Relaxed structures: amorphous La70Al15Zr10Hf5 oxide

A learned potential made each cell by melting and quenching, and DFT then relaxed it at 0 K.

A cell of the glass, with its volume free (Al6Hf2La28O63Zr4), relaxed in r2SCAN+rVV10:
103
Lattice="11.6758 0 0 0 11.6758 0 0 0 11.6758" pbc="T T T"
O 1.87 3.252 0.071
O 5.06 4.027 0.086
La 9.738 5.04 0.061
O 1.526 7.107 0.155
La 9.221 1.351 0.289
O 8.049 3.506 0.358
O 10.662 8.883 0.391
O 7.273 9.145 0.508
O 3.066 0.37 0.588
La 6.207 7.016 0.662
Hf 11.601 10.604 0.908
O 6.62 0.799 0.995
Zr 2.744 8.535 1.055
O 3.908 6.862 1.278
O 8.968 6.791 1.435
O 9.773 11.163 1.766
La 1.613 2.036 1.992
O 10.595 2.359 1.957
La 6.546 3.179 2.102
La 11.289 7.335 2.199
O 6.226 5.452 2.268
O 1.043 9.162 2.296
La 4.805 11.628 2.336
O 4.339 2.282 2.38
La 8.207 9.493 2.627
O 0.7 11.613 2.553
O 11.221 4.927 2.828
O 3.565 9.539 2.778
Al 10.242 3.513 3.203
La 4.015 5.637 3.29
O 8.595 4.014 3.36
O 6.519 7.956 3.384
O 2.148 3.788 3.587
La 8.07 6.281 3.743
O 1.645 6.519 3.831
O 6.391 10.686 3.845
O 2.937 0.388 3.936
La 10.46 0.474 3.868
O 9.866 7.937 3.948
Hf 1.909 10.351 3.858
Al 0.891 4.951 3.987
O 8.268 1.338 4.11
O 10.927 2.729 4.678
O 5.623 4.2 4.672
O 9.044 10.478 4.684
La 3.897 2.465 4.849
La 5.047 8.988 5.016
O 0.315 10.734 5.219
O 4.181 6.784 5.267
Zr 7.467 11.567 5.38
O 5.864 1.394 5.456
La 7.754 3.18 5.503
O 2.728 9.576 5.587
O 0.326 4.938 5.68
O 7.951 5.583 6.025
La 10.374 9.072 6.109
Al 11.396 3.392 6.262
La 2.01 6.557 6.394
O 3.291 4.378 6.584
La 5.643 5.545 6.677
O 6.247 10.507 6.774
O 8.031 1.271 6.947
O 3.424 1.575 7.061
O 9.839 3.554 7.12
O 6.024 7.934 7.058
La 1.717 11.181 7.238
O 11.643 7.34 7.25
O 0.928 2.771 7.389
O 8.757 10.399 7.405
Al 2.68 3.103 7.631
Al 7.341 9.157 7.659
La 5.679 1.136 7.796
O 6.61 3.554 7.849
La 9.77 5.974 7.759
O 8.722 7.931 7.841
O 11.395 10.013 8.29
O 10.451 0.92 8.548
Zr 8.967 2.204 8.495
Al 9.917 10.916 8.672
O 2.525 6.793 8.849
O 2.72 9.701 8.771
La 4.607 8.224 9.002
O 3.027 3.42 9.316
O 1.951 0.573 9.392
O 6.768 9.189 9.353
La 0.704 8.113 9.61
O 7.466 1.609 9.747
O 4.742 0.18 9.868
La 0.535 2.259 9.909
O 10.608 6.531 9.973
O 9.97 3.205 10.07
La 6.659 4.243 10.14
O 5.112 6.258 10.086
O 9.131 10.751 10.243
Zr 2.948 10.886 10.46
O 7.946 6.027 10.575
La 8.924 8.293 10.567
La 6.768 11.022 10.792
La 3.016 5.448 10.858
La 3.997 2.165 11.152
O 4.131 9.258 11.335
O 1.49 9.813 11.41
O 11.514 0.655 11.538

A cell of the glass, with its volume free (Al6Hf2La28O63Zr4), relaxed in r2SCAN+rVV10:
103
Lattice="11.6861 0 0 0 11.6861 0 0 0 11.6861" pbc="T T T"
Zr 6.935 10.184 0.034
La 7.594 2.138 0.146
La 3.259 3.26 0.23
O 9.45 3.969 0.246
Zr 4.706 7.165 0.207
Al 3.765 11.284 0.389
O 2.042 10.893 0.47
La 7.602 5.555 0.809
La 9.951 8.421 0.775
Al 1.093 9.49 0.892
O 11.006 1.375 1.131
O 3.485 5.677 1.064
O 4.939 10.212 1.122
O 7.267 0.225 1.285
O 3.825 1.1 1.336
O 6.408 3.863 1.711
O 8.018 9.526 1.722
O 1.677 3.326 1.857
O 1.88 8.289 1.906
O 11.391 10.081 1.88
O 5.721 7.376 2.032
O 8.37 7.141 2.193
La 1.275 5.993 2.255
La 1.52 0.89 2.53
La 10.685 3.366 2.467
O 8.531 2.24 2.639
Al 7.112 8.381 2.842
La 9.46 11.678 2.765
La 5.638 0.242 2.935
La 4.448 4.857 3.125
O 10.939 7.247 3.068
O 8.888 4.771 3.291
La 3.865 8.747 3.257
O 6.03 9.624 3.623
O 5.395 2.575 3.681
Zr 7.311 3.422 3.71
O 11.192 1.606 3.82
O 3.028 6.595 3.818
O 2.329 10.542 3.779
Zr 9.273 6.597 4.001
La 0.318 9.231 4.091
O 0.467 4.607 4.171
O 6.274 5.188 4.352
O 7.752 7.914 4.518
O 7.753 0.23 4.603
O 10.464 10.722 4.559
O 2.146 1.793 4.688
Al 1.506 3.438 5.009
O 4.89 0.096 5.176
O 3.09 4.234 5.368
La 4.493 2.315 5.726
O 7.349 2.865 5.739
O 4.063 8.569 5.707
La 6.597 10.071 5.894
La 11.471 0.841 5.962
Al 7.988 1.234 6.012
O 9.19 6.019 5.986
O 0.456 7.535 5.994
La 2.873 6.561 6.197
La 3.068 10.739 6.161
La 6.778 6.352 6.313
O 0.736 10.4 6.43
O 0.63 3.174 6.567
O 9.49 1.532 6.907
La 11.231 5.332 6.987
O 7.183 0.426 7.372
Hf 0.074 8.784 7.5
O 6.924 8.343 7.592
O 4.913 10.471 7.704
O 2.898 0.888 7.764
O 4.747 6.245 7.791
O 9.892 9.494 7.843
O 4.755 3.213 7.893
O 1.637 5.55 7.96
La 2.345 3.238 8.325
La 8.408 3.3 8.371
O 7.297 5.33 8.388
O 1.863 8.889 8.446
O 11.069 7.162 8.605
La 5.314 0.816 8.833
La 4.8 8.538 8.79
La 8.73 7.757 9.016
La 9.059 11.382 8.976
Hf 5.366 4.743 9.162
O 11.374 0.302 9.308
O 10.434 4.337 9.286
La 1.794 11.193 9.553
O 9.039 1.819 10.007
O 6.451 3.12 9.959
O 3.496 4.528 9.967
La 1.412 6.852 10.035
O 6.944 11.654 10.334
O 1.892 2.132 10.375
O 3.997 11.396 10.363
La 11.235 2.162 10.732
O 3.379 7.898 10.66
O 8.722 9.552 10.686
O 6.078 8.511 10.844
Al 10.319 5.141 10.887
O 5.78 5.817 10.917
O 9.272 6.555 11.01
O 0.346 8.707 11.206
O 0.179 5.485 11.669

A cell of the glass, with its volume free (Al6Hf2La28O63Zr4), relaxed in r2SCAN+rVV10:
103
Lattice="11.6416 0 0 0 11.6416 0 0 0 11.6416" pbc="T T T"
O 0.874 7.652 0.054
O 0.111 1.068 0.163
La 5.065 4.251 0.321
O 9.299 3.454 0.367
O 4.452 6.691 0.415
O 7.204 10.011 0.681
O 11.075 9.955 0.668
O 9.247 0.306 1.078
O 2.02 2.66 1.055
Al 8.599 1.991 1.193
La 5.824 8.24 1.328
Al 10.978 11.616 1.268
La 5.972 0.432 1.449
La 11.5 3.366 1.438
La 8.681 5.889 1.436
Al 0.285 8.59 1.407
Al 2.964 10.24 1.541
La 2.485 6.282 1.597
O 11.446 5.614 1.741
O 2.261 0.13 1.926
O 1.931 8.932 2.085
O 7.124 2.373 2.176
O 4.593 10.081 2.204
O 3.778 4.291 2.317
O 7.787 7.784 2.62
La 8.923 9.859 2.594
O 9.611 2.441 2.765
O 6.693 5.07 2.831
O 11.034 8.34 2.888
O 11.085 11.369 3.003
La 2.609 2.055 3.236
O 4.232 6.847 3.213
O 7.017 10.845 3.383
O 4.708 0.937 3.85
Zr 8.015 3.429 3.782
Hf 4.958 4.881 3.815
O 0.697 3.275 3.949
O 9.102 5.168 4.038
La 11.215 6.316 4.161
La 1.077 9.928 4.227
Hf 5.305 10.625 4.373
La 10.864 1.401 4.707
O 6.216 3.432 4.802
O 3.433 9.806 4.802
O 1.484 0.519 4.94
La 7.552 6.985 4.917
O 1.82 7.385 4.87
O 3.717 3.594 5.02
Zr 3.884 7.788 5.085
O 5.848 8.823 5.288
O 5.235 6.106 5.428
O 9.673 7.757 5.424
O 8.845 2.633 5.481
Zr 5.014 1.958 5.677
O 9.586 11.299 5.804
O 5.765 11.609 6.087
La 1.756 3.68 6.417
O 0.08 5.387 6.357
O 0.691 9.646 6.62
O 7.713 5.591 6.911
La 8.029 0.899 7.047
O 3.51 1.852 7.027
La 9.654 4.399 7.015
O 0.324 2.07 7.147
O 3.655 7.69 7.073
La 9.95 9.412 7.088
La 2.009 11.63 7.21
O 6.195 2.471 7.294
La 1.323 7.39 7.274
La 5.603 4.869 7.368
La 5.698 9.523 7.812
O 9.168 2.427 8.438
O 7.912 9.088 8.374
O 2.315 5.047 8.464
O 3.906 10.966 8.599
O 5.801 6.724 8.694
O 6.712 0.001 8.849
O 11.112 7.849 8.757
O 10.125 11.074 9.121
La 4.864 1.529 9.159
O 9.366 5.211 9.218
O 2.312 8.701 9.317
La 11.259 1.688 9.378
O 1.311 0.036 9.507
La 7.921 7.009 9.502
O 5.476 3.8 9.702
O 2.521 2.364 9.849
La 3.801 6.855 9.762
Al 2.027 4.038 9.948
Al 3.484 9.895 9.926
La 7.913 3.489 10.111
La 0.289 9.677 10.085
O 4.963 8.981 10.181
O 0.297 3.887 10.337
La 8.188 10.942 10.442
La 11.185 6.128 10.495
O 2.779 5.044 11.168
O 7.464 1.509 11.343
O 7.115 5.466 11.437
O 9.36 7.283 11.397
O 2.841 10.506 11.434
Zr 2.293 1.075 11.506
O 4.375 1.351 11.625

A cell of the glass, with its volume free (Al6Hf2La28O63Zr4), relaxed in r2SCAN+rVV10:
103
Lattice="11.7473 0 0 0 11.7473 0 0 0 11.7473" pbc="T T T"
O 7.085 10.784 0.017
O 10.119 3.069 0.215
Zr 8.144 6.906 0.311
O 0.908 5.368 0.432
La 5.392 9.124 0.429
O 3.197 1.469 0.605
La 5.563 0.977 0.864
O 9.936 10.38 0.944
O 3.869 4.923 1.128
O 10.011 6.287 1.087
La 8.059 3.469 1.383
O 6.871 5.675 1.523
La 11.01 8.437 1.552
O 0.884 2.577 1.657
O 7.894 8.443 1.656
La 10.768 0.821 1.824
O 8.38 0.873 1.848
La 2.542 6.753 1.836
Hf 8.104 10.512 1.824
O 1.087 11.431 2.043
La 11.382 4.423 2.234
Zr 2.438 1.524 2.514
O 4.293 8.903 2.515
O 6.113 10.969 2.504
O 6.415 2.487 2.783
O 1.105 8.343 3.047
O 3.544 2.984 3.238
La 5.269 4.536 3.172
O 9.074 4.558 3.195
O 3.507 11.639 3.177
O 1.268 5.357 3.466
Al 4.8 10.549 3.676
O 8.658 10.552 3.727
O 10.453 2.367 3.879
O 3.903 6.422 3.869
O 10.214 7.928 3.89
La 8.03 7.056 3.978
Al 4.521 8.029 4.07
La 1.6 10.445 4.147
La 7.473 0.792 4.22
O 1.445 1.69 4.348
O 6.173 8.399 4.451
Al 9.543 3.729 4.656
O 11.24 11.491 4.705
Al 11.57 1.439 4.894
O 6.879 5.232 4.882
O 3.757 9.421 4.945
La 2.38 3.826 5.036
La 0.298 6.891 4.954
O 5.508 11.512 5.103
O 10.67 4.819 5.454
O 8.369 2.877 5.668
La 9.876 9.723 5.673
O 4.746 3.651 5.832
O 8.312 7.953 6.288
O 8.175 11.328 6.306
Zr 6.647 3.966 6.382
O 0.57 8.751 6.39
O 11.472 2.03 6.527
O 1.682 5.549 6.529
La 6.351 9.532 6.609
O 2.153 11.494 6.591
La 4.488 1.179 6.697
O 2.387 2.673 7.186
La 2.849 9.157 7.216
O 4.603 7.716 7.277
La 9.307 1.134 7.421
O 6.516 2.157 7.538
La 11.582 4.304 7.543
Hf 1.366 1.082 7.785
La 3.645 5.712 7.855
O 4.716 10.948 7.991
O 6.66 5.038 8.08
O 10.104 9.907 8.179
O 10.579 6.286 8.488
La 8.078 7.069 8.494
O 11.39 0.744 8.743
O 7.288 9.166 8.735
O 9.706 3.342 8.797
La 11.515 8.359 8.828
O 2.052 7.281 8.935
O 2.658 0.68 9.334
Al 3.862 11.113 9.493
La 7.457 3.148 9.552
O 2.721 9.733 9.613
O 8.819 1.05 9.79
O 3.723 4.591 9.837
O 0.413 3.431 9.862
La 8.677 10.309 10.105
Zr 10.702 1.965 10.244
Al 2.414 8.149 10.421
O 9.449 7.889 10.587
La 10.667 5.318 10.72
O 8.224 5.156 10.808
O 6.551 7.445 10.942
La 5.311 5.437 11.24
O 4.389 11.05 11.159
O 0.953 8.652 11.339
O 11.637 0.646 11.425
La 2.278 3.541 11.39
O 6.283 2.95 11.525
O 3.66 7.562 11.487
La 1.782 11.194 11.568

A cell of the glass, with its volume free (Al6Hf2La28O63Zr4), relaxed in r2SCAN+rVV10:
103
Lattice="11.6184 0 0 0 11.6184 0 0 0 11.6184" pbc="T T T"
O 6.102 4.526 0.231
O 6.067 7.418 0.217
O 3.816 2.736 0.345
Zr 8.458 1.24 0.506
La 7.883 6.075 0.593
O 8.838 8.349 0.704
O 1.638 0.073 0.965
O 1.037 2.582 0.972
O 2.767 8.857 1.034
La 10.684 3.729 1.125
Al 1.382 9.956 1.065
O 10.406 0.989 1.223
O 2.128 5.858 1.258
La 4.384 5.854 1.28
La 6.932 9.674 1.294
O 8.487 3.356 1.776
O 10.956 6.145 1.794
O 7.409 0.489 2.086
Zr 2.717 2.43 2.109
La 6.18 2.788 2.096
O 4.337 1.173 2.428
O 0.279 10.045 2.433
Hf 0.188 0.596 2.549
O 5.208 8.353 2.556
Al 3.541 8.78 2.655
La 9.979 8.25 2.769
O 3.185 4.062 3.049
O 5.756 5.165 3.024
O 8.454 6.424 3.151
La 1.076 5.7 3.332
O 7.991 9.364 3.393
O 3.091 10.271 3.386
O 1.879 1.146 3.535
O 11.133 2.608 3.503
O 2.781 7.515 3.651
O 10.697 11.595 4.142
La 8.809 4.37 4.244
La 6.569 7.321 4.19
Zr 3.901 0.356 4.345
O 6.464 2.625 4.392
O 0.078 7.76 4.353
La 7.67 11.518 4.417
Al 10.568 1.599 4.836
La 1.205 9.899 4.787
O 5.515 10.892 4.793
La 4.7 4.224 4.941
O 8.946 1.968 5.301
Al 3.025 6.997 5.311
O 10.827 5.03 5.401
O 3.806 2.078 5.5
O 2.296 5.403 5.47
O 4.684 6.672 5.684
O 7.205 5.03 5.831
O 2.97 11.053 6.02
O 6.777 8.434 6.243
O 11.45 1.299 6.348
O 8.833 10.48 6.357
La 11.298 7.153 6.502
O 2.394 8.134 6.513
La 0.862 3.595 6.567
O 11.595 9.809 6.749
La 4.689 9.396 6.76
La 7.213 2.623 6.859
Al 8.146 9.045 7.095
Hf 10.365 11.42 7.21
O 5.981 0.705 7.338
O 9.139 7.595 7.308
La 3.547 1.137 7.695
O 0.854 5.554 7.875
La 7.07 6.196 7.903
O 2.687 3.393 8.009
O 8.989 1.097 8.236
La 3.261 5.856 8.198
O 8.728 3.868 8.313
O 5.112 7.381 8.43
O 5.805 4.16 8.453
O 11.372 2.968 8.717
La 1.36 9.39 8.733
O 7.58 9.5 8.716
O 3.779 10.215 8.806
Al 9.674 2.539 8.986
O 10.863 10.779 9.019
La 10.413 5.411 9.066
O 11.291 7.712 9.278
La 6.822 0.047 9.39
O 4.75 1.599 9.657
O 1.97 0.933 9.825
O 2.505 7.562 9.777
O 8.56 6.489 10.037
La 9.425 8.88 10.1
La 1.807 3.389 10.232
Zr 5.301 3.476 10.304
O 3.723 4.855 10.305
La 4.608 8.483 10.342
La 11.536 0.493 10.753
O 9.733 2.391 10.759
O 0.039 4.896 10.889
O 8.551 11.135 11.131
O 6.827 1.98 11.173
O 0.481 9.603 11.215
O 5.548 10.529 11.19
La 3.778 0.375 11.365
La 0.888 7.05 11.453

A cell of the glass, with its volume free (Al6Hf2La28O63Zr4), relaxed in r2SCAN+rVV10:
103
Lattice="11.7486 0 0 0 11.7486 0 0 0 11.7486" pbc="T T T"
O 5.921 4.15 0.027
O 3.993 9.402 0.187
La 0.179 0.077 0.286
O 2.325 0.827 0.301
Al 4.783 5.348 0.489
Al 2.446 8.539 0.593
O 7.019 8.652 0.639
O 3.174 4.754 0.666
Al 10.333 5.795 0.694
La 3.996 2.423 0.838
O 8.655 5.325 0.837
O 5.178 0.339 0.856
O 1.138 9.605 1.032
O 10.695 7.48 1.138
Zr 5.197 8.076 1.226
O 10.208 10.115 1.298
O 10.38 1.61 1.504
O 11.451 4.916 1.727
Al 11.462 8.988 1.809
O 5.366 6.095 2.031
O 3.116 7.686 2.008
O 7.402 11.174 2.29
La 8.454 9.071 2.621
La 8.231 1.521 2.829
O 2.324 3.147 2.8
La 7.406 5.043 2.846
O 5.909 2.955 2.932
La 11.609 2.97 2.976
La 5.134 11.338 2.991
O 5.941 8.873 3.117
La 3.281 5.373 3.196
O 9.087 3.605 3.42
O 11.669 8.765 3.538
La 11.003 6.333 3.745
O 8.728 7.001 3.874
Al 2.588 2.308 4.339
O 3.893 1.12 4.371
O 1.029 1.443 4.437
O 1.595 6.129 4.42
O 6.625 0.895 4.563
O 3.895 9.893 4.74
O 8.917 10.115 4.745
O 9.421 1.089 4.818
La 2.015 8.433 4.922
Hf 5.455 2.586 4.951
O 3.656 3.669 5.034
O 11.263 4.235 4.957
Zr 5.492 8.684 5.061
La 11.421 11.507 5.138
O 6.851 4 5.348
O 4.445 7.041 5.281
La 9.249 3.326 5.94
Zr 7.896 11.594 5.87
O 11.345 7.127 5.972
O 1.494 10.477 6.013
La 9.219 8.232 6.237
O 6.035 10.514 6.214
O 6.952 7.964 6.298
La 1.117 4.874 6.515
La 3.833 11.577 6.571
La 6.273 5.765 6.829
O 5.093 1.849 6.906
O 1.797 2.766 6.952
O 8.826 5.494 7.042
O 8.195 1.311 7.312
O 8.542 10.309 7.335
O 11.393 0.366 7.446
O 1.848 7.991 7.368
Al 0.191 7.513 7.567
O 10.926 3.545 7.821
O 10.933 8.811 8.111
La 1.185 10.278 8.322
La 6.599 9.5 8.437
Zr 0.595 2.023 8.473
La 3.658 3.263 8.451
O 0.045 6.071 8.512
O 3.843 9.91 8.462
O 2.257 0.607 8.633
O 5.903 4.353 8.599
Hf 9.913 5.208 8.739
O 2.876 5.456 8.669
O 5.901 7.271 8.727
La 9.592 11.733 8.971
La 6.702 2.146 9.117
La 3.615 7.577 9.146
O 8.969 6.869 9.474
O 8.534 3.957 9.588
O 6.066 11.452 9.625
O 1.62 3.212 9.757
O 11.084 1.584 10.149
O 8.494 9.905 10.068
O 4.526 2.035 10.231
O 11.452 10.539 10.166
La 7.014 5.781 10.34
La 10.232 8.553 10.499
La 3.825 11.55 10.457
La 1.434 5.262 10.684
O 8.258 1.239 10.758
O 10.783 5.194 10.829
O 1.934 7.647 10.892
O 4.929 6.807 11.301
La 9.666 2.954 11.373
La 7.218 11.073 11.67
